Relaxed structures: R-3m PtCoO2(0001) on Cmmm BiTi8O7(010)

14 cells of PtCoO2(0001) on 4 of BiTi8O7(010), with [7-2-50] along [102]; the film is strained by +1.0% and −3.2% in the plane and +0.6% along its normal. The learned potential PET-MAD placed the film on the substrate, for up to three pairs of terminations. DFT then relaxed up to 6 Å on each side of the interface, with the rest of the substrate held and the rest of the film rigid, and the same atoms of each slab alone.

The interface (8 Bi, 28 Co, 112 O, 28 Pt and 64 Ti atoms), relaxed in r2SCAN+rVV10:
240
Lattice="6.0243 7.7975 0 -6.0243 7.7975 0 0 0 40.32" pbc="T T F"
O -1.504 2.413 6.671
O 1.508 2.413 6.671
O -1.502 5.392 6.672
O 1.51 5.392 6.672
O -1.504 10.211 6.671
O 1.508 10.211 6.671
O -1.502 13.189 6.672
O 1.51 13.189 6.672
Ti 0.003 1.487 7.484
Ti -3.008 6.32 7.484
Ti 0.004 6.32 7.484
Ti 3.016 6.32 7.484
Ti -3.009 9.285 7.484
Ti 0.003 9.285 7.484
Ti 3.015 9.285 7.484
Ti 0.004 14.117 7.484
O -4.516 7.803 7.579
O -1.504 7.803 7.579
O 1.508 7.803 7.579
O 4.52 7.803 7.579
Ti -1.504 3.904 7.884
Ti 1.509 3.904 7.884
Ti -1.503 11.701 7.884
Ti 1.509 11.701 7.884
Ti -4.518 7.802 9.567
Ti -1.505 7.802 9.567
Ti 1.507 7.802 9.567
Ti 4.519 7.802 9.567
O -1.504 3.905 9.917
O 1.509 3.905 9.917
O -1.504 11.703 9.917
O 1.509 11.703 9.917
Ti 0.004 2.479 10.029
Ti -3.007 5.33 10.029
Ti 0.005 5.33 10.029
Ti 3.017 5.33 10.029
Ti -3.008 10.277 10.029
Ti 0.004 10.277 10.029
Ti 3.016 10.277 10.029
Ti 0.005 13.127 10.029
O -4.514 6.388 10.932
O -1.501 6.388 10.932
O 1.511 6.388 10.932
O 4.523 6.388 10.932
O -4.514 9.216 10.931
O -1.502 9.216 10.931
O 1.51 9.216 10.931
O 4.522 9.216 10.931
O 0 0 12.937
Bi -3.012 3.899 12.937
Bi 0 3.899 12.937
Bi 3.012 3.899 12.937
Ti -4.518 6.428 12.937
Ti -1.506 6.428 12.937
Ti 1.506 6.428 12.937
Ti 4.518 6.428 12.937
O -3.012 7.798 12.937
O 0 7.797 12.937
O 3.012 7.798 12.937
Ti -4.518 9.167 12.937
Ti -1.506 9.167 12.937
Ti 1.506 9.167 12.937
Ti 4.518 9.167 12.937
Bi 0 11.696 12.937
O -4.518 6.423 14.946
O -1.506 6.423 14.946
O 1.506 6.423 14.946
O 4.518 6.423 14.946
O -4.518 9.172 14.946
O -1.506 9.172 14.946
O 1.506 9.172 14.946
O 4.518 9.172 14.946
Ti 0 2.465 15.804
Ti -3.012 5.332 15.804
Ti 0 5.332 15.804
Ti 3.012 5.332 15.804
Ti -3.012 10.263 15.804
Ti 0 10.263 15.804
Ti 3.012 10.263 15.804
Ti 0 13.13 15.804
O -1.506 3.899 15.904
O 1.506 3.899 15.904
O -1.506 11.696 15.904
O 1.506 11.696 15.904
Ti -4.518 7.798 16.365
Ti -1.506 7.797 16.365
Ti 1.506 7.798 16.365
Ti 4.518 7.798 16.365
Ti -1.506 3.899 17.894
Ti 1.511 3.898 17.911
Ti -1.504 11.692 17.928
Ti 1.507 11.701 17.924
O 1.518 7.802 18.344
O 4.516 7.794 18.344
Ti 0.005 1.441 18.414
Ti -3.023 6.348 18.424
Ti 3.019 6.337 18.423
Ti 0.012 6.359 18.411
O -4.509 7.796 18.356
O -1.512 7.801 18.354
Ti -3.004 9.253 18.435
Ti 0.003 9.257 18.439
Ti 3.012 9.257 18.428
Ti 0.001 14.135 18.448
O -1.482 2.479 19.229
O -1.505 5.343 19.217
O 1.509 5.324 19.247
O 1.507 2.465 19.259
O -1.503 10.265 19.298
O 1.508 10.28 19.284
O -1.502 13.111 19.292
O 1.507 13.118 19.3
O -0.003 3.926 20.937
O -2.954 3.892 20.976
O 2.977 3.908 20.987
O 0.01 11.664 21.021
Bi 0.02 7.766 21.228
Bi 3.02 7.805 21.193
Bi 6.004 7.816 21.223
Ti -1.472 5.14 21.285
Bi -3.021 7.783 21.348
Ti -1.55 2.528 21.366
Ti 1.476 2.693 21.381
Ti 1.563 5.296 21.426
Ti -1.431 10.321 21.497
Ti 1.531 10.399 21.458
Ti -1.508 12.948 21.471
Ti 1.468 13.005 21.5
Pt -1.006 2.948 23.64
Pt -1.458 5.676 23.604
Pt 3.312 6.225 23.603
Pt 2.873 9.065 23.616
Pt -4.402 9.643 23.649
Pt 1.209 4.508 23.675
Pt -3.984 6.797 23.707
Pt 0.677 7.323 23.737
Pt -1.88 8.542 23.709
Pt 0.284 10.103 23.667
Pt -2.13 11.31 23.69
Pt 2.268 11.832 23.678
Pt -0.137 13.051 23.68
Pt 5.52 7.97 23.779
O 3.318 6.27 25.84
O 0.743 7.37 25.849
O 2.887 9.061 25.824
O -0.978 2.937 25.887
O 1.161 4.594 25.883
O -1.412 5.708 25.88
O -3.995 6.827 25.872
O 5.465 7.95 25.867
O -1.838 8.501 25.866
O -4.423 9.608 25.887
O 0.303 10.164 25.869
O -2.285 11.282 25.882
O 2.479 11.842 25.876
O -0.125 12.955 25.879
Co -1.97 4.215 26.848
Co 2.756 4.772 26.835
Co 0.178 5.879 26.841
Co 4.905 6.439 26.832
Co -2.398 6.991 26.836
Co 2.336 7.555 26.814
Co -4.987 8.115 26.843
Co -0.247 8.669 26.833
Co 4.474 9.236 26.831
Co -2.837 9.784 26.844
Co 1.898 10.339 26.828
Co -0.684 11.452 26.838
Co 1.47 13.122 26.841
Co 0.606 3.097 26.851
O 0.039 1.593 27.827
O 2.205 3.27 27.828
O -0.378 4.387 27.832
O -2.965 5.502 27.826
O 1.776 6.064 27.818
O -0.809 7.168 27.821
O 3.915 7.727 27.813
O -3.395 8.278 27.823
O 1.345 8.834 27.814
O -1.235 9.947 27.822
O 3.486 10.505 27.821
O 0.913 11.619 27.821
O -1.673 12.739 27.82
O 0.472 14.405 27.822
Pt 0.049 1.601 29.823
Pt 2.201 3.272 29.823
Pt -0.381 4.386 29.823
Pt -2.963 5.499 29.823
Pt 1.771 6.056 29.823
Pt -0.811 7.17 29.823
Pt 3.922 7.727 29.823
Pt -3.393 8.284 29.823
Pt 1.34 8.841 29.823
Pt -1.242 9.955 29.823
Pt 3.492 10.512 29.823
Pt 0.91 11.626 29.823
Pt -1.672 12.74 29.823
Pt 0.48 14.411 29.823
O 0.054 1.603 31.793
O 2.206 3.274 31.793
O -0.376 4.388 31.793
O -2.958 5.502 31.793
O 1.775 6.059 31.793
O -0.807 7.173 31.793
O 3.927 7.73 31.793
O -3.389 8.286 31.793
O 1.345 8.843 31.793
O -1.237 9.957 31.793
O 3.497 10.514 31.793
O 0.915 11.628 31.793
O -1.667 12.742 31.793
O 0.484 14.413 31.793
Co -0.936 2.885 32.807
Co 1.215 4.556 32.807
Co -1.367 5.67 32.807
Co 3.367 6.227 32.807
Co -3.948 6.784 32.807
Co 0.785 7.341 32.807
Co 5.518 7.898 32.807
Co -1.797 8.455 32.807
Co 2.936 9.012 32.807
Co -4.379 9.569 32.807
Co 0.355 10.126 32.807
Co -2.227 11.24 32.807
Co 2.506 11.797 32.807
Co -0.076 12.911 32.807
O 0.65 3.062 33.692
O -1.932 4.176 33.692
O 2.801 4.733 33.692
O 0.219 5.847 33.692
O -2.362 6.961 33.692
O 2.371 7.518 33.692
O -4.944 8.075 33.692
O -0.211 8.632 33.692
O 4.523 9.189 33.692
O -2.793 9.746 33.692
O 1.941 10.303 33.692
O -0.641 11.417 33.692
O 1.51 13.088 33.692
O -1.071 14.202 33.692

The strained slab of R-3m PtCoO2(0001) alone (28 Co, 56 O and 28 Pt atoms), relaxed in r2SCAN+rVV10:
112
Lattice="6.0243 7.7975 0 -6.0243 7.7975 0 0 0 23.04" pbc="T T F"
Pt -0.955 2.914 6.586
Pt 1.196 4.586 6.586
Pt -1.385 5.7 6.586
Pt 3.348 6.256 6.586
Pt -3.967 6.813 6.586
Pt 0.766 7.37 6.586
Pt 5.499 7.928 6.586
Pt -1.816 8.485 6.586
Pt 2.917 9.042 6.586
Pt -4.398 9.599 6.586
Pt 0.336 10.155 6.586
Pt -2.246 11.269 6.586
Pt 2.487 11.827 6.586
Pt -0.095 12.941 6.586
O -0.96 2.93 8.642
O 1.192 4.601 8.642
O -1.39 5.715 8.642
O 3.344 6.272 8.642
O -3.972 6.829 8.642
O 0.761 7.386 8.642
O 5.495 7.943 8.642
O -1.82 8.5 8.642
O 2.913 9.057 8.642
O -4.402 9.614 8.642
O 0.331 10.17 8.642
O -2.251 11.285 8.642
O 2.483 11.841 8.642
O -0.099 12.956 8.642
Co 0.632 3.1 9.62
Co -1.95 4.214 9.62
Co 2.783 4.771 9.62
Co 0.202 5.885 9.619
Co 4.935 6.442 9.62
Co -2.38 6.999 9.62
Co 2.353 7.556 9.62
Co -4.962 8.113 9.62
Co -0.229 8.67 9.62
Co 4.505 9.227 9.619
Co -2.811 9.784 9.62
Co 1.923 10.341 9.62
Co -0.659 11.455 9.619
Co 1.493 13.126 9.62
O 0.071 1.6 10.606
O 2.223 3.271 10.606
O -0.359 4.385 10.606
O -2.941 5.499 10.606
O 1.792 6.056 10.606
O -0.789 7.17 10.606
O 3.944 7.727 10.606
O -3.371 8.284 10.606
O 1.363 8.841 10.606
O -1.219 9.955 10.606
O 3.514 10.511 10.606
O 0.932 11.625 10.606
O -1.65 12.739 10.606
O 0.502 14.41 10.606
Pt 0.073 1.602 12.612
Pt 2.224 3.273 12.612
Pt -0.358 4.387 12.612
Pt -2.939 5.501 12.612
Pt 1.794 6.058 12.612
Pt -0.788 7.172 12.612
Pt 3.946 7.729 12.612
Pt -3.37 8.286 12.612
Pt 1.364 8.843 12.612
Pt -1.218 9.957 12.612
Pt 3.515 10.514 12.612
Pt 0.933 11.627 12.612
Pt -1.649 12.741 12.612
Pt 0.503 14.412 12.612
O 0.078 1.604 14.582
O 2.229 3.275 14.582
O -0.353 4.389 14.582
O -2.935 5.503 14.582
O 1.799 6.06 14.582
O -0.783 7.174 14.582
O 3.95 7.731 14.582
O -3.365 8.288 14.582
O 1.368 8.845 14.582
O -1.213 9.959 14.582
O 3.52 10.516 14.582
O 0.938 11.63 14.582
O -1.644 12.744 14.582
O 0.508 14.414 14.582
Co -0.913 2.887 15.596
Co 1.239 4.558 15.596
Co -1.343 5.671 15.596
Co 3.39 6.229 15.596
Co -3.925 6.785 15.596
Co 0.808 7.342 15.596
Co 5.542 7.899 15.596
Co -1.774 8.456 15.596
Co 2.96 9.013 15.596
Co -4.355 9.57 15.596
Co 0.378 10.127 15.596
Co -2.204 11.241 15.596
Co 2.53 11.798 15.596
Co -0.052 12.912 15.596
O 0.673 3.064 16.481
O -1.908 4.178 16.481
O 2.825 4.735 16.481
O 0.243 5.849 16.481
O -2.339 6.963 16.481
O 2.395 7.519 16.481
O -4.921 8.076 16.481
O -0.187 8.633 16.481
O 4.546 9.19 16.481
O -2.769 9.747 16.481
O 1.964 10.304 16.481
O -0.618 11.418 16.481
O 1.534 13.089 16.481
O -1.048 14.203 16.481

The interface (8 Bi, 28 Co, 112 O, 28 Pt and 64 Ti atoms), relaxed in r2SCAN+rVV10:
240
Lattice="6.0243 7.7975 0 -6.0243 7.7975 0 0 0 40.32" pbc="T T F"
O -1.504 2.413 6.815
O 1.508 2.413 6.815
O -1.502 5.392 6.815
O 1.51 5.392 6.815
O -1.504 10.211 6.815
O 1.508 10.211 6.815
O -1.502 13.189 6.815
O 1.51 13.189 6.815
Ti 0.003 1.487 7.628
Ti -3.008 6.32 7.628
Ti 0.004 6.32 7.628
Ti 3.016 6.32 7.628
Ti -3.009 9.285 7.628
Ti 0.003 9.285 7.628
Ti 3.015 9.285 7.628
Ti 0.004 14.117 7.628
O -4.516 7.803 7.723
O -1.504 7.803 7.723
O 1.508 7.803 7.723
O 4.52 7.803 7.723
Ti -1.504 3.904 8.027
Ti 1.509 3.904 8.027
Ti -1.503 11.701 8.027
Ti 1.509 11.701 8.027
Ti -4.518 7.802 9.711
Ti -1.505 7.802 9.711
Ti 1.507 7.802 9.711
Ti 4.519 7.802 9.711
O -1.504 3.905 10.06
O 1.509 3.905 10.06
O -1.504 11.703 10.06
O 1.509 11.703 10.06
Ti 0.004 2.479 10.173
Ti -3.007 5.33 10.173
Ti 0.005 5.33 10.173
Ti 3.017 5.33 10.173
Ti -3.008 10.277 10.173
Ti 0.004 10.277 10.173
Ti 3.016 10.277 10.173
Ti 0.005 13.127 10.173
O -4.514 6.388 11.076
O -1.501 6.388 11.076
O 1.511 6.388 11.076
O 4.523 6.388 11.076
O -4.514 9.216 11.075
O -1.502 9.216 11.075
O 1.51 9.216 11.075
O 4.522 9.216 11.075
O 0 0 13.081
Bi -3.012 3.899 13.081
Bi 0 3.899 13.081
Bi 3.012 3.899 13.081
Ti -4.518 6.428 13.081
Ti -1.506 6.428 13.081
Ti 1.506 6.428 13.081
Ti 4.518 6.428 13.081
O -3.012 7.798 13.081
O 0 7.797 13.081
O 3.012 7.798 13.081
Ti -4.518 9.167 13.081
Ti -1.506 9.167 13.081
Ti 1.506 9.167 13.081
Ti 4.518 9.167 13.081
Bi 0 11.696 13.081
O -4.518 6.423 15.09
O -1.506 6.423 15.09
O 1.506 6.423 15.09
O 4.518 6.423 15.09
O -4.518 9.172 15.09
O -1.506 9.172 15.09
O 1.506 9.172 15.09
O 4.518 9.172 15.09
Ti 0 2.465 15.948
Ti -3.012 5.332 15.948
Ti 0 5.332 15.948
Ti 3.012 5.332 15.948
Ti -3.012 10.263 15.948
Ti 0 10.263 15.948
Ti 3.012 10.263 15.948
Ti 0 13.13 15.948
O -1.506 3.899 16.048
O 1.506 3.899 16.048
O -1.506 11.696 16.048
O 1.506 11.696 16.048
Ti -4.518 7.798 16.509
Ti -1.506 7.797 16.509
Ti 1.506 7.798 16.509
Ti 4.518 7.798 16.509
Ti 1.507 3.896 18.04
Ti -1.512 3.892 18.083
Ti -1.505 11.702 18.103
Ti 1.503 11.706 18.103
O -4.531 7.801 18.438
O -1.507 7.798 18.446
O 1.506 7.8 18.435
O 4.519 7.8 18.433
Ti -0.017 1.437 18.581
Ti -3.031 6.362 18.594
Ti -0.003 6.375 18.569
Ti 3.026 6.36 18.582
Ti -3.004 9.228 18.581
Ti -0.001 9.24 18.6
Ti 3.008 9.245 18.603
Ti -0.001 14.144 18.613
O 1.504 2.507 19.424
O 1.499 5.284 19.419
O -1.5 2.497 19.483
O -1.499 5.311 19.477
O -1.52 10.291 19.513
O 1.492 10.298 19.502
O -1.512 13.109 19.49
O 1.504 13.109 19.501
Bi -0.02 0.025 21.219
Bi -3.034 7.787 21.218
Bi -0.003 7.811 21.23
Bi 2.999 7.771 21.168
O -2.947 3.864 21.339
O 0.04 3.9 21.324
O 2.943 3.914 21.331
O -0.057 11.719 21.34
Ti 1.529 2.481 21.437
Ti 1.485 5.251 21.437
Ti -1.472 5.31 21.511
Ti -1.558 10.342 21.635
Ti 1.483 10.422 21.65
Ti -1.491 2.615 21.744
Ti 1.508 12.916 21.835
Ti -1.524 12.994 21.84
O 1.756 2.285 23.419
O 1.382 5.074 23.424
O -1.254 6.085 23.423
O 3.087 9.593 23.422
O -1.938 11.728 23.443
O 0.082 13.347 23.408
O -0.896 3.327 23.515
O 3.627 6.578 23.502
O -1.609 9.067 23.456
O 0.584 10.547 23.485
O -0.377 0.596 23.629
O -3.497 4.587 23.566
O -3.841 7.27 23.602
O 0.947 7.822 23.575
Co 0.773 3.55 24.481
Co -1.824 4.667 24.53
Co 2.97 5.184 24.52
Co 0.366 6.323 24.495
Co -2.212 7.464 24.488
Co 2.551 7.976 24.488
Co -4.798 8.58 24.542
Co -0.027 9.096 24.53
Co -2.635 10.238 24.505
Co -0.435 11.867 24.533
Co -1.371 1.863 24.581
Co -4.38 5.815 24.617
Co 5.128 6.873 24.56
Co 2.109 10.796 24.555
O 0.231 2.081 25.505
O -2.36 3.184 25.532
O 2.355 3.701 25.475
O -0.212 4.815 25.471
O -2.764 5.989 25.509
O 1.971 6.484 25.471
O -5.352 7.108 25.546
O -0.617 7.599 25.478
O 4.123 8.133 25.512
O -3.171 8.756 25.481
O 1.583 9.252 25.491
O -1.045 10.398 25.496
O 1.104 12.056 25.542
O -1.455 13.131 25.499
Pt 0.232 2.067 27.502
Pt -2.354 3.174 27.513
Pt 2.375 3.716 27.489
Pt -0.201 4.831 27.488
Pt -2.772 5.968 27.504
Pt 1.966 6.492 27.485
Pt -5.353 7.083 27.519
Pt -0.614 7.612 27.489
Pt 4.119 8.158 27.505
Pt -3.188 8.746 27.492
Pt 1.551 9.269 27.495
Pt -1.049 10.4 27.496
Pt 1.099 12.067 27.518
Pt -1.472 13.163 27.499
O 0.238 2.051 29.491
O -2.344 3.166 29.491
O 2.389 3.722 29.491
O -0.193 4.836 29.491
O -2.775 5.95 29.491
O 1.959 6.507 29.491
O -5.356 7.064 29.491
O -0.623 7.621 29.491
O 4.11 8.178 29.491
O -3.205 8.735 29.491
O 1.528 9.292 29.491
O -1.053 10.406 29.491
O 1.098 12.077 29.491
O -1.484 13.191 29.491
Co -0.322 0.548 30.469
Co -0.753 3.333 30.469
Co -3.334 4.447 30.469
Co 1.399 5.004 30.469
Co -1.183 6.118 30.469
Co 3.55 6.675 30.469
Co -3.765 7.232 30.469
Co 0.969 7.789 30.469
Co -1.613 8.903 30.469
Co 3.12 9.46 30.469
Co -4.195 10.017 30.469
Co 0.538 10.574 30.469
Co -2.043 11.688 30.469
Co 0.108 13.358 30.469
O -1.314 1.834 31.417
O 0.838 3.505 31.417
O -1.744 4.618 31.417
O 2.989 5.175 31.417
O -4.326 5.732 31.417
O 0.408 6.289 31.417
O 5.141 6.846 31.417
O -2.174 7.403 31.417
O 2.559 7.96 31.417
O -4.756 8.517 31.417
O -0.023 9.074 31.417
O -2.605 10.188 31.417
O 2.129 10.745 31.417
O -0.453 11.859 31.417
Pt -1.315 1.864 33.544
Pt 0.836 3.535 33.544
Pt -1.746 4.649 33.544
Pt 2.988 5.206 33.544
Pt -4.327 5.763 33.544
Pt 0.406 6.32 33.544
Pt 5.139 6.877 33.544
Pt -2.176 7.434 33.544
Pt 2.558 7.991 33.544
Pt -4.758 8.548 33.544
Pt -0.024 9.105 33.544
Pt -2.606 10.219 33.544
Pt 2.127 10.775 33.544
Pt -0.454 11.889 33.544

The strained slab of R-3m PtCoO2(0001) alone (28 Co, 56 O and 28 Pt atoms), relaxed in r2SCAN+rVV10:
112
Lattice="6.0243 7.7975 0 -6.0243 7.7975 0 0 0 23.04" pbc="T T F"
O -0.368 0.595 6.525
O -0.799 3.38 6.525
O -3.381 4.493 6.525
O 1.353 5.051 6.525
O -1.229 6.164 6.525
O 3.504 6.721 6.525
O -3.811 7.278 6.525
O 0.923 7.835 6.525
O -1.659 8.949 6.525
O 3.074 9.506 6.525
O -4.241 10.063 6.525
O 0.492 10.62 6.525
O -2.09 11.734 6.525
O 0.062 13.405 6.525
Co -1.363 1.883 7.422
Co 0.788 3.554 7.422
Co -1.793 4.668 7.422
Co 2.94 5.225 7.422
Co -4.375 5.782 7.422
Co 0.358 6.339 7.422
Co 5.091 6.896 7.422
Co -2.224 7.453 7.422
Co 2.51 8.01 7.422
Co -4.805 8.567 7.422
Co -0.072 9.124 7.422
Co -2.654 10.238 7.422
Co 2.079 10.795 7.422
Co -0.502 11.909 7.422
O 0.231 2.051 8.443
O -2.351 3.165 8.443
O 2.382 3.722 8.443
O -0.2 4.836 8.443
O -2.782 5.95 8.443
O 1.952 6.507 8.443
O -5.364 7.064 8.443
O -0.63 7.621 8.443
O 4.103 8.178 8.443
O -3.212 8.735 8.443
O 1.522 9.291 8.443
O -1.06 10.405 8.443
O 1.091 12.076 8.443
O -1.491 13.19 8.443
Pt 0.229 2.056 10.424
Pt -2.353 3.17 10.424
Pt 2.38 3.726 10.424
Pt -0.202 4.84 10.424
Pt -2.783 5.954 10.424
Pt 1.95 6.511 10.424
Pt -5.365 7.068 10.424
Pt -0.632 7.625 10.424
Pt 4.101 8.182 10.424
Pt -3.214 8.739 10.424
Pt 1.52 9.296 10.424
Pt -1.062 10.41 10.424
Pt 1.089 12.081 10.424
Pt -1.492 13.195 10.424
O 0.226 2.058 12.429
O -2.356 3.172 12.429
O 2.377 3.729 12.429
O -0.204 4.843 12.429
O -2.786 5.957 12.429
O 1.947 6.514 12.429
O -5.368 7.071 12.429
O -0.635 7.628 12.429
O 4.099 8.185 12.429
O -3.217 8.742 12.429
O 1.517 9.299 12.429
O -1.065 10.413 12.429
O 1.086 12.084 12.429
O -1.495 13.198 12.429
Co -0.334 0.555 13.406
Co -0.764 3.34 13.406
Co -3.346 4.454 13.406
Co 1.387 5.011 13.406
Co -1.195 6.125 13.406
Co 3.539 6.682 13.406
Co -3.777 7.239 13.406
Co 0.957 7.796 13.406
Co -1.625 8.91 13.406
Co 3.108 9.467 13.406
Co -4.207 10.024 13.406
Co 0.526 10.581 13.406
Co -2.055 11.695 13.406
Co 0.096 13.366 13.406
O -1.325 1.841 14.355
O 0.826 3.511 14.355
O -1.756 4.625 14.355
O 2.978 5.182 14.355
O -4.338 5.739 14.355
O 0.396 6.296 14.355
O 5.129 6.853 14.355
O -2.186 7.41 14.355
O 2.547 7.967 14.355
O -4.768 8.524 14.355
O -0.035 9.081 14.355
O -2.616 10.195 14.355
O 2.117 10.752 14.355
O -0.465 11.866 14.355
Pt -1.327 1.871 16.482
Pt 0.825 3.542 16.482
Pt -1.757 4.656 16.482
Pt 2.976 5.213 16.482
Pt -4.339 5.77 16.482
Pt 0.394 6.327 16.482
Pt 5.128 6.884 16.482
Pt -2.188 7.441 16.482
Pt 2.546 7.998 16.482
Pt -4.769 8.555 16.482
Pt -0.036 9.112 16.482
Pt -2.618 10.226 16.482
Pt 2.115 10.782 16.482
Pt -0.466 11.896 16.482
